Relaxed structures: amorphous La35Sc26Ti23Zr16 oxide

A learned potential made each cell by melting and quenching, and DFT then relaxed it at 0 K.

A cell of the glass, with its volume free (La13O63Sc9Ti9Zr6), relaxed in r2SCAN+rVV10:
100
Lattice="11.241 0 0 0 11.241 0 0 0 11.241" pbc="T T T"
Sc 3.849 0.352 0.089
O 3.645 3.676 0.052
O 0.677 4.473 0.153
La 8.507 7.689 0.253
Ti 0.823 9.01 0.302
O 0.14 10.755 0.286
La 6.591 3.13 0.421
O 2.004 7.344 0.514
Sc 10.284 3.389 0.809
O 2.607 9.975 0.802
O 2.405 1.653 1.065
O 8.727 1.761 1.115
La 7.14 11.001 1.065
O 4.542 8.202 1.351
Sc 0.993 0.397 1.934
O 7.413 8.904 1.872
La 0.548 6.324 2.041
O 9.346 6.646 2.006
O 0.311 8.705 2.019
O 4.758 11.155 1.951
O 11.153 2.156 2.185
Sc 3.284 3.303 2.199
O 7.287 4.287 2.31
O 5.243 2.524 2.398
O 10.415 4.484 2.631
Zr 3.714 9.481 2.65
Ti 9.274 1.36 2.943
O 1.875 4.649 3.016
O 10.427 11.216 3.047
O 7.547 0.687 3.252
O 4.459 4.802 3.429
Zr 8.677 5.299 3.421
O 1.953 10.58 3.384
O 2.223 2.199 3.603
Ti 5.954 3.88 3.633
Sc 5.525 0.755 3.738
Ti 7.21 8.75 3.692
Zr 0.472 3.301 3.874
O 7.461 6.98 3.905
O 5.5 9.685 3.853
O 9.373 2.735 4.167
La 11.085 9.337 4.31
O 3.396 8.31 4.364
O 8.646 9.597 4.363
O 0.738 7.042 4.521
O 5.849 2.498 4.913
O 7.167 4.609 4.881
La 3.071 5.926 4.92
O 4.089 0.543 5.032
Sc 2.14 0.646 4.956
O 9.532 5.457 5.305
O 0.545 2.003 5.5
O 0.947 4.639 5.636
Ti 4.782 8.768 5.647
O 6.72 8.817 5.751
Ti 10.986 6.376 5.922
O 9.291 0.486 5.984
La 7.945 2.617 6.119
O 4.877 6.998 6.117
O 9.946 7.942 6.147
Ti 7.962 10.384 6.06
O 0.957 10.539 6.124
O 6.679 0.38 6.273
La 7.379 6.633 6.281
Sc 4.49 2.08 6.403
O 3.557 3.96 6.543
Sc 10.959 0.7 6.915
O 2.578 1.472 6.967
Zr 1.612 3.272 7.004
O 4.282 9.729 7.07
O 0.317 6.566 7.685
O 6.564 5.095 7.805
O 8.146 9.834 7.758
O 11.115 2.522 7.937
O 8.873 4.019 7.933
O 5.556 2.189 8.039
La 2.437 10.534 8.281
La 10.134 8.578 8.369
O 10.972 10.8 8.65
La 6.305 0.031 8.704
O 2.088 4.001 8.897
La 4.551 4.592 8.875
O 8.423 6.834 9.039
O 8.665 1.438 9.066
Ti 9.716 2.873 9.128
Ti 7.83 5.134 9.144
O 3.685 6.644 9.616
La 1.325 6.201 9.748
O 1.794 8.803 9.698
O 2.717 1.117 9.762
O 4.467 10.032 9.994
Sc 10.007 0.208 10.279
O 6.456 5.008 10.377
O 10.96 2.149 10.525
O 8.958 4.049 10.509
Zr 1.91 2.774 10.612
O 10.742 7.848 10.707
O 8.537 10.067 10.654
O 5.807 1.046 10.846
Zr 3.652 8.292 10.807

A cell of the glass, with its volume free (La12O61Sc10Ti8Zr6), relaxed in r2SCAN+rVV10:
97
Lattice="10.9265 0 0 0 10.9265 0 0 0 10.9265" pbc="T T T"
O 3.817 10.31 0.003
Sc 10.352 4.539 0.153
La 4.401 5.767 0.399
O 6.25 0.56 0.586
O 10.269 0.559 0.637
O 2.058 1.234 0.61
O 2.664 7.96 0.571
Sc 0.988 6.991 0.924
O 6.837 5.912 0.965
O 7.978 8.666 1.189
La 5.474 9.247 1.269
O 10.575 8.785 1.423
O 8.223 1.923 1.638
O 2.298 5.4 1.639
O 0.172 3.51 1.816
La 1.905 9.997 1.763
O 10.203 5.776 1.86
La 2.561 2.996 2.219
Ti 6.695 1.287 2.308
O 5.34 2.584 2.313
Sc 10.164 1.877 2.382
Sc 9.037 9.858 2.519
La 8.196 6.719 2.707
O 4.292 6.779 2.812
O 3.965 10.286 2.79
O 1.324 7.37 3.025
O 6.995 10.418 2.992
O 1.101 1.274 3.129
Ti 2.587 6.13 3.296
Ti 10.644 4.673 3.406
O 9.565 0.498 3.802
O 9.551 3.277 3.875
O 4.047 4.441 3.861
O 6.924 1.921 4.138
O 1.414 4.564 4.092
O 8.906 8.7 4.061
O 3.714 1.918 4.167
Ti 5.415 3.033 4.226
O 6.462 7.475 4.231
O 1.717 9.816 4.259
O 9.822 5.968 4.519
Zr 3.53 10.898 4.621
Zr 5.013 6.114 4.688
Sc 0.426 0.399 4.78
O 6.455 4.635 4.837
Sc 7.029 9.297 4.832
Sc 8.653 1.929 5.194
O 2.966 6.754 5.173
La 0.677 7.93 5.298
O 5.219 10.264 5.49
La 2.647 3.253 6.015
O 2.19 0.78 6.07
O 10.518 1.877 6.082
O 5.246 2.279 6.109
O 7.852 0.054 6.278
O 10.8 10.076 6.439
O 4.349 5.099 6.469
La 8.492 5.831 6.465
O 7.428 8.31 6.673
O 8.371 3.189 6.822
Zr 6.038 0.548 7.013
O 9.975 7.499 7.135
Sc 9.063 9.37 7.239
Ti 3.195 6.395 7.266
O 1.746 5.169 7.412
O 4.606 7.663 7.435
Sc 0.787 0.66 7.526
O 1.816 7.733 7.48
Ti 10.097 2.991 7.663
O 1.109 2.741 7.78
La 5.83 3.912 7.813
O 10.108 4.814 7.934
O 3.658 2.941 8.324
O 5.393 10.108 8.338
Zr 6.221 8.177 8.432
O 7.09 6.101 8.538
Sc 0.338 6.577 8.452
O 10.011 1.369 8.739
O 6.372 1.707 8.679
O 3.464 5.862 9.103
O 8.345 9.357 9.139
O 1.532 0.042 9.246
Zr 2.169 4.051 9.24
La 2.991 8.861 9.363
O 0.358 8.127 9.862
O 5.958 4.217 10.11
La 8.125 1.403 10.23
O 0.543 3.032 10.205
O 0.92 5.585 10.215
O 5.347 7.88 10.223
La 4.379 1.513 10.276
O 8.618 3.78 10.33
Ti 7.459 5.265 10.296
Ti 0.647 1.215 10.425
O 9.152 6.432 10.407
Zr 9.413 8.385 10.608
O 3.309 3.581 10.909

A cell of the glass, with its volume free (La14O64Sc10Ti8Zr6), relaxed in r2SCAN+rVV10:
102
Lattice="11.2719 0 0 0 11.2719 0 0 0 11.2719" pbc="T T T"
Ti 1.697 0.275 0.076
La 6.29 4.996 0.12
O 0.431 7.052 0.068
Sc 9.935 5.934 0.166
O 7.816 11.236 0.26
O 2.471 9.798 0.401
O 5.376 0.877 0.577
O 0.014 4.382 0.841
La 7.79 8.726 0.822
O 5.242 9.054 0.846
O 4.432 3.732 0.873
O 8.491 4.64 0.875
La 2.276 5.616 1.004
O 0.153 0.256 1.074
Zr 4.054 10.536 1.528
Sc 9.763 3.218 1.602
O 6.643 6.781 1.603
O 2.729 0.893 1.695
Ti 6.818 0.678 1.799
O 9.549 10.01 1.788
O 9.363 7.039 1.883
O 8.418 1.647 2.218
O 2.406 3.501 2.616
O 6.503 4.275 2.675
O 6.487 10.48 2.676
O 3.995 5.628 2.842
Sc 7.98 5.809 2.837
La 11.13 8.303 2.842
O 11.093 2.104 2.914
Zr 4.586 3.677 2.928
O 1.436 6.674 2.912
Sc 10.147 0.247 2.997
O 5.805 1.745 3.211
Ti 1.684 1.951 3.153
La 5.061 7.647 3.204
O 3.869 9.767 3.293
O 9.128 4.119 3.358
Sc 7.504 2.842 3.685
O 0.402 10.568 3.782
O 6.806 6.539 4.425
O 2.706 0.957 4.463
O 9.076 0.74 4.735
La 2.17 5.364 4.658
O 1.265 2.935 4.832
O 4.09 3.553 4.909
O 9.885 8.279 4.888
La 5.057 11.131 4.885
La 10.251 3.272 5.188
O 3.883 6.976 5.444
O 7.729 3.244 5.543
Sc 1.454 10.747 5.472
O 11.24 5.244 5.738
O 5.899 8.995 5.651
Zr 2.8 2.466 6.116
O 1.064 8.726 6.075
O 3.317 10.162 6.192
Zr 6.021 6.825 6.28
Ti 10.41 8.854 6.419
Ti 8.919 0.344 6.477
O 10.873 10.821 6.57
O 4.432 1.418 6.811
O 7.099 0.395 6.864
Zr 2.992 8.249 6.857
O 2.346 4.166 7.084
O 8.781 9.754 7.115
O 1.775 0.914 7.152
O 9.649 1.949 7.186
La 6.254 2.942 7.168
O 5.656 5.105 7.203
Sc 6.743 9.565 7.348
O 7.497 7.515 7.537
La 0.254 5.385 7.926
O 4.732 7.595 7.87
O 10.343 7.732 8.041
O 1.97 6.917 8.102
Sc 3.445 11.253 8.108
Sc 0.036 0.816 8.155
O 5.273 10.508 8.454
O 2.726 9.398 8.644
La 3.764 5.25 8.655
O 0.144 2.713 8.778
Ti 8.597 8.08 8.992
O 9.256 0.646 9.213
O 7.615 2.864 9.219
Ti 9.401 2.698 9.291
O 4.815 3.115 9.438
O 7.179 9.223 9.531
La 6.722 0.588 9.648
O 10.033 4.507 9.692
La 0.774 8.574 9.722
O 0.51 11.056 9.864
O 1.716 4.701 9.982
La 4.578 8.62 9.966
O 3.314 0.469 10.09
O 8.385 6.871 10.308
O 9.719 9.241 10.296
Ti 0.539 3.445 10.51
O 4.258 6.355 10.708
Sc 3.884 2.239 10.928
O 9.999 2.202 11.036
O 1.759 2.234 11.065
Zr 9.887 11.137 11.06

A cell of the glass, with its volume free (La13O63Sc9Ti9Zr6), relaxed in r2SCAN+rVV10:
100
Lattice="11.1229 0 0 0 11.1229 0 0 0 11.1229" pbc="T T T"
La 2.316 3.744 0.105
La 2.383 7.344 0.083
O 8.826 7.41 0.085
O 3.042 9.835 0.176
Sc 5.249 10.582 0.151
O 8.918 1.809 0.253
O 9.499 4.881 0.404
O 6.884 9.554 0.428
La 10.313 9.453 0.478
O 2.59 1.392 0.765
Ti 10.063 3.266 0.862
O 6.435 1.179 1
O 5.923 7.19 1.09
Zr 5.65 5.158 1.327
O 11.108 6.923 1.389
Ti 8.062 1.124 1.892
O 0.589 3.923 1.939
Sc 8.877 6.353 1.902
O 2.431 6.051 2.146
O 4.86 10.313 2.106
O 8.721 10.504 2.106
O 7.428 4.995 2.249
O 0.766 10.319 2.236
Sc 6.286 8.811 2.283
Sc 2.817 10.44 2.257
O 9.453 2.51 2.513
O 4.56 4.147 2.627
Ti 0.686 5.69 2.637
O 8.01 7.88 3.006
La 0.592 1.619 3.058
La 4.887 1.714 3.159
O 2.727 0.927 3.445
O 9.935 5.566 3.439
O 7.29 1.554 3.485
O 2.695 9.13 3.777
Ti 8.978 9.543 3.752
O 5.298 7.912 3.857
O 10.484 8.303 4.036
O 10.159 10.903 4.242
La 8.149 3.855 4.255
La 3.655 5.965 4.31
Sc 0.806 9.622 4.258
O 1.198 5.92 4.467
O 7.388 9.764 4.484
O 5.012 0.022 4.826
Ti 6.955 7.571 4.877
O 6.688 5.816 5.114
Sc 4.237 9.31 5.076
O 0.489 2.021 5.192
O 6.014 2.983 5.272
Zr 10.428 6.602 5.31
O 8.64 7.528 5.747
La 6.94 0.671 5.815
O 3.389 3.86 5.879
O 8.937 2.207 6.024
O 9.365 4.938 6.048
Sc 10.363 0.631 6.082
O 3.4 7.53 6.062
O 0.954 10.458 6.094
O 6.13 8.171 6.444
Ti 5.009 3.413 6.678
La 2.102 1.916 6.831
O 0.401 7.264 6.864
O 8.939 10.468 6.869
O 3.948 9.806 7.107
O 4.668 1.659 7.24
Zr 9.959 3.449 7.393
O 0.767 3.839 7.392
O 4.597 5.66 7.399
La 2.091 5.613 7.504
La 7.636 6.162 7.483
O 11.032 1.415 7.846
Zr 4.607 7.882 7.823
La 1.255 9.213 7.99
O 6.288 3.817 8.105
O 6.656 0.112 8.209
Ti 8.139 10.045 8.393
Ti 4.625 11.053 8.361
O 2.631 0.212 8.621
O 9.557 5.363 8.631
O 8.032 8.276 8.716
O 8.967 2.627 8.919
O 2.849 7.562 8.864
O 3.289 3.796 8.999
O 5.899 6.768 9.219
Zr 4.925 4.915 9.319
O 5.127 9.446 9.359
Sc 10.301 1.263 9.691
La 6.951 2.12 9.84
O 9.102 10.7 9.768
O 4.596 0.868 10.012
O 0.206 8.117 9.966
O 1.139 5.542 10.195
Zr 10.376 6.273 10.18
O 0.622 10.959 10.347
Ti 2.399 0.243 10.498
Sc 6.969 7.925 10.497
O 0.197 2.655 10.805
O 6.129 4.063 10.836
O 3.973 5.535 11.064

A cell of the glass, with its volume free (La12O61Sc10Ti8Zr6), relaxed in r2SCAN+rVV10:
97
Lattice="10.8896 0 0 0 10.8896 0 0 0 10.8896" pbc="T T T"
O 9.898 9.269 0.032
O 7.281 1.56 0.06
Ti 0.098 5.292 0.159
O 7.148 9.646 0.234
O 4.414 5.809 0.471
Ti 3.175 1.011 0.615
O 9.865 1.558 0.626
O 4.167 2.516 0.6
O 1.798 5.861 0.629
Sc 3.091 7.432 0.638
Sc 8.387 7.878 0.637
O 1.615 8.822 0.853
O 4.341 10.421 1.037
O 6.799 6.824 1.101
O 10.017 6.588 1.165
La 8.499 3.279 1.545
O 10.816 4.302 1.829
O 2.06 1.239 1.945
Ti 10.845 8.879 1.857
La 2.255 3.724 2.108
O 6.372 4.212 2.114
Zr 5.452 6.063 2.372
O 8.92 8.775 2.356
O 10.764 10.541 2.404
O 3.926 7.593 2.571
Ti 10.448 5.812 3.018
O 7.501 1.959 3.344
O 4.079 4.737 3.282
O 0.549 7.723 3.277
La 4.224 10.024 3.383
O 4.486 1.453 3.612
Zr 5.567 3.136 3.64
Sc 0.765 0.761 3.745
O 9.162 4.39 3.717
La 8.31 10.416 3.791
O 1.04 5.221 3.959
O 9.245 6.835 4.008
O 1.828 2.55 4.19
O 6.353 6.526 4.264
O 6.147 9.746 4.562
O 2.367 10.772 4.564
O 10.165 1.919 4.685
La 2.714 6.64 4.651
Ti 8.449 2.606 4.91
O 6.861 3.878 5.037
O 10.359 10.16 5.004
Zr 8.198 5.617 5.196
Sc 10.332 8.16 5.194
Ti 3.227 1.88 5.262
O 4.391 3.278 5.419
Sc 6.183 8.037 5.627
O 7.955 1.072 5.819
La 0.557 3.809 5.906
O 4.081 8.193 5.928
O 8.257 8.551 5.866
O 1.351 8.079 5.989
O 8.964 3.81 6.287
Sc 2.513 9.758 6.34
O 4.039 0.554 6.407
O 10.007 6.225 6.47
O 2.243 2.399 6.761
O 2.016 5.467 6.851
O 7.252 6.148 6.946
La 10.032 0.525 7.054
La 5.594 4.239 7.143
La 6.233 0.225 7.167
O 1.323 0.031 7.396
Sc 0.717 6.894 7.609
O 6.159 8.688 7.644
Zr 8.271 8.295 7.933
O 10.311 8.605 7.9
O 6.666 2.374 8.096
Sc 3.038 1.135 8.185
O 10.618 2.875 8.244
Sc 4.15 7.994 8.164
O 3.319 9.781 8.27
La 8.863 4.744 8.469
O 4.735 6.029 8.471
O 8.16 10.31 8.534
O 4.1 2.999 8.726
O 2.294 7.396 9.026
La 2.722 4.898 9.206
O 0.086 5.763 9.236
O 10.376 0.575 9.353
O 5.124 0.47 9.455
O 7.987 7.069 9.546
La 1.076 9.579 9.53
O 6.668 4.401 9.814
O 2.12 0.904 10.017
Ti 10.84 2.387 10.018
Zr 5.8 2.54 9.973
Sc 5.99 6.271 10.136
O 4.778 8.25 10.217
Zr 8.771 0.106 10.514
O 9.639 3.903 10.459
O 1.314 3.485 10.606
Ti 5.455 9.913 10.553
